Monoclinic Pb3PSb from first principles

Pb3PSb was modelled from Ca3PBi (Pmm2; itself a randomly generated crystal) by replacing Bi by Sb, then replacing Ca by Pb, then rearranging the P and Sb atoms into a pattern of space group P2.

How was it computed?
Structure relaxed by PBEsol in the program VASP.

Computing times, on virtual CPUs of a shared server
Method | k-points | One run
PBEsol (VASP) | 5×5×3 | not given
rSCAN (GPAW) | 5×5×3 | 11 min on 8 CPUs
One run is the wall time to compute the 15-atom cell from scratch, at fixed geometry with those k-points, plus any analysis of its bands, orbitals and charges, which differs between methods.

An atom moved by 0.9 Å as the cell relaxed, so its bonds may not be those that it was built with. The cell's proportions changed by 37% as it relaxed. The density of states is a broadened average over interpolated bands, and can be 20% or more from the value at the Fermi level itself. The formation energy's elemental references include orthorhombic P. The k-mesh alone changes the proportions of a cell here by 1.4%, so axial ratios and single lattice constants are uncertain by about that much. The k-mesh alone can make changes of about 3% in the density of states, so its trend here is hardly resolved.

What does the calculation predict?
Property | PBEsol
Formation energy (eV/atom) | 0.206
Volume per atom (Å³) | 33.89
Density of states within 0.4 eV of E_F (states/eV per atom) | 0.38

It has no band gap in PBEsol. The machine-learned potential PET-OMAD-S has no result, as it relaxes the crystal to another structure.

What is known of its stability?
In PBEsol another ordering, of space group P2, lies 12 meV/atom lower.

Where are the atoms?
The crystal is monoclinic (P2). Its primitive cell in POSCAR format:
Pb3PSb
1.0
-6.7782 0 0
0 -5.2749 4.7801
0 10.4908 4.7113
P Sb Pb
3 3 9
Direct
0.3505 0.3333 0.1667
0.9039 0.1328 0.8312
0.9039 0.5339 0.5021
0.4088 0.625 0.8303
0.4088 0.0417 0.503
0.8361 0.8333 0.1667
0.1178 0.9854 0.9989
0.0658 0.3333 0.6667
0.1178 0.6813 0.3345
0.6231 0.4166 0.9995
0.6515 0.8333 0.6667
0.6231 0.25 0.3339
0.1286 0.4783 0.9994
0.1638 0.8333 0.6667
0.1286 0.1884 0.3339